Relaxed point defects in YTi3O6 (P-1)

Each is one defect in a periodic cell, named by the atoms that it adds and removes. Nearby atoms may have rearranged, and its site needn't be the most stable one. Unless it was free, the lattice is the bulk crystal's, which may come from another functional.

One interstitial He atom (HeO36Ti18Y6), relaxed in r2SCAN with the lattice free:
61
Lattice="1.7585 -5.8738 -5.4305 10.2147 -0.0069 -0.1041 -4.3027 -7.4025 5.5323" pbc="T T T"
O 10.219 -7.327 -3.96
O 7.737 -5.913 -3.96
O 10.218 -4.462 -3.964
O 5.115 -7.324 -3.92
O 2.647 -5.89 -3.884
O 5.11 -4.451 -3.901
Ti 5.855 -8.803 -2.775
Ti 3.483 -7.436 -2.751
Ti 8.582 -7.446 -2.81
Ti 6.091 -5.846 -2.796
Ti 3.302 -4.371 -2.767
Ti 8.404 -4.384 -2.836
Ti 0.92 -3.019 -2.772
Ti 6.029 -3.019 -2.817
Ti 0.75 -8.805 -2.719
Ti 0.982 -5.838 -2.744
O 9.428 -5.831 -1.774
O 9.425 -3.004 -1.774
O 1.768 -10.257 -1.665
O 6.878 -10.257 -1.729
O 6.877 -7.412 -1.695
O 4.326 -5.823 -1.714
O 4.327 -2.977 -1.697
O 1.771 -7.407 -1.643
O 6.821 -4.397 -1.561
O -0.84 -8.821 -1.454
O 4.269 -8.827 -1.501
O 1.709 -4.39 -1.504
Y 7.639 -8.862 -0.069
Y 5.088 -4.422 -0.064
Y 2.528 -8.857 -0.015
Y -0.025 -4.439 -0.013
He 0.055 -1.531 -0.042
O 5.987 -8.888 1.516
O 5.919 -5.877 1.505
O 3.428 -4.453 1.522
O 8.539 -4.46 1.472
O 5.907 -3.002 1.53
O -1.736 -10.301 1.611
O 3.365 -10.307 1.553
O 0.88 -8.885 1.573
O -1.748 -7.422 1.621
O 3.354 -7.427 1.571
O 0.813 -5.875 1.563
O 0.806 -3.022 1.606
Ti 6.658 -7.358 2.642
Ti 6.889 -4.399 2.63
Ti -0.768 -8.816 2.727
Ti 4.338 -8.825 2.667
Ti 1.549 -7.358 2.699
Ti -0.833 -5.992 2.718
Ti 4.269 -5.992 2.654
Ti 1.785 -4.398 2.691
O -2.526 -8.796 3.791
O 2.574 -8.807 3.751
O -2.539 -5.96 3.834
O 2.568 -5.965 3.783
O 5.052 -7.363 3.897
O -0.04 -7.374 3.972
Y 3.321 -7.408 5.412
Y -1.765 -7.396 5.468
